Relaxed structures: Fm-3m Ir2P(110) on R-3m Ba3V2O8(01-12)

2 cells of Ir2P(110) on 1 of Ba3V2O8(01-12), with [001] along [2-1-10]; the film is strained by +4.0% and +0.1% in the plane and −0.9% along its normal. The learned potential PET-MAD placed the film on the substrate, for up to three pairs of terminations. DFT then relaxed up to 6 Å on each side of the interface, with the rest of the substrate held and the rest of the film rigid, and the same atoms of each slab alone.

The interface (12 Ba, 24 Ir, 32 O, 12 P and 8 V atoms), relaxed in r2SCAN+rVV10:
88
Lattice="5.7508 0 0 0 7.8337 0 0 0 43.2" pbc="T T F"
O 5.738 6.183 6.855
Ba 2.868 5.485 7.423
O 5.718 1.034 7.663
V 5.741 7.279 8.146
O 1.462 3.849 8.955
O 4.288 3.852 8.959
O 1.448 7.022 9.093
O 4.303 7.007 9.115
Ba 2.883 1.533 9.185
V 0 3.64 9.832
O 0.001 2.114 10.591
Ba 2.877 5.387 10.94
O 0 4.824 11.079
O 2.874 0.279 11.511
Ba 0.001 7.557 11.668
O 2.877 3.012 12.008
V 2.875 1.482 12.734
O 1.476 5.928 13.428
O 4.274 5.928 13.428
Ba 0 3.612 13.57
O 1.476 1.297 13.713
O 4.274 1.297 13.713
V 2.875 5.742 14.406
O 2.875 4.199 15.128
Ba 0 7.494 15.419
O 2.875 6.955 15.622
O 0 2.38 16.029
Ba 2.875 1.841 16.232
O 0 5.136 16.523
V 0 3.593 17.244
O 1.399 0.205 17.938
O 4.352 0.205 17.938
Ba 2.875 5.723 18.081
O 1.399 3.407 18.223
O 4.352 3.407 18.223
V 0 0.019 18.917
O 0 6.296 19.59
Ba 2.869 1.754 19.993
O 0.02 1.202 20.166
O 2.84 4.472 20.521
Ba 5.74 3.952 20.667
O 2.917 7.226 21.018
V 2.864 5.688 21.739
O 4.261 2.217 22.477
O 1.411 5.529 22.623
O 4.311 5.475 22.611
Ba 5.671 7.759 22.607
O 1.506 2.12 22.753
V 2.993 2.024 23.63
Ba 0.01 3.929 24.129
O 3.223 0.515 24.417
O 3.135 3.316 24.743
Ir 2.925 7.767 26.485
Ir 3.256 4.16 26.672
Ir 5.699 7.688 26.695
P 1.266 1.666 26.805
P 1.513 5.918 26.751
Ir 0.54 3.855 26.988
Ir 2.75 2.001 28.532
P 4.181 0.005 28.57
P 4.334 3.958 28.619
Ir 2.825 5.949 28.636
Ir 5.563 1.917 28.654
Ir 5.677 5.889 28.685
Ir 2.815 0.055 30.544
Ir 2.85 3.93 30.521
Ir 5.698 0.012 30.576
P 1.388 1.968 30.563
Ir 5.722 3.91 30.57
P 1.404 5.909 30.571
P 4.258 0.022 32.471
Ir 2.82 1.977 32.501
Ir 5.699 1.978 32.501
P 4.258 3.938 32.471
Ir 2.82 5.894 32.501
Ir 5.699 5.894 32.501
Ir 2.815 0.018 34.404
Ir 5.693 0.017 34.404
Ir 2.815 3.935 34.404
Ir 5.693 3.934 34.404
P 1.382 1.977 34.471
P 1.382 5.894 34.471
P 4.258 0.027 36.294
Ir 2.821 1.979 36.306
Ir 5.705 1.978 36.309
P 4.258 3.944 36.294
Ir 2.821 5.896 36.306
Ir 5.705 5.895 36.309

The strained slab of Fm-3m Ir2P(110) alone (24 Ir and 12 P atoms), relaxed in r2SCAN+rVV10:
36
Lattice="5.7508 0 0 0 7.8337 0 0 0 23.04" pbc="T T F"
P 1.441 1.966 6.728
P 1.441 5.882 6.728
Ir 0.021 0.007 6.751
Ir 2.863 0.007 6.751
Ir 0.022 3.924 6.751
Ir 2.863 3.924 6.751
P 4.317 0.007 8.609
Ir 0.001 1.965 8.634
Ir 2.88 1.965 8.634
P 4.317 3.924 8.609
Ir 0.001 5.882 8.634
Ir 2.879 5.882 8.634
Ir 0.005 0.006 10.554
Ir 2.879 0.006 10.554
P 1.442 1.965 10.563
Ir 0.005 3.923 10.554
Ir 2.879 3.923 10.554
P 1.442 5.882 10.563
P 4.317 0.009 12.464
Ir 0.006 1.965 12.494
Ir 2.878 1.964 12.495
P 4.317 3.926 12.464
Ir 0.006 5.882 12.494
Ir 2.878 5.881 12.495
Ir 0 0.004 14.398
Ir 2.874 0.006 14.398
Ir 0 3.921 14.398
Ir 2.874 3.922 14.398
P 1.44 1.964 14.464
P 1.44 5.881 14.464
P 4.316 0.014 16.288
Ir 0.012 1.965 16.302
Ir 2.879 1.967 16.3
P 4.316 3.931 16.288
Ir 0.012 5.882 16.302
Ir 2.879 5.883 16.3
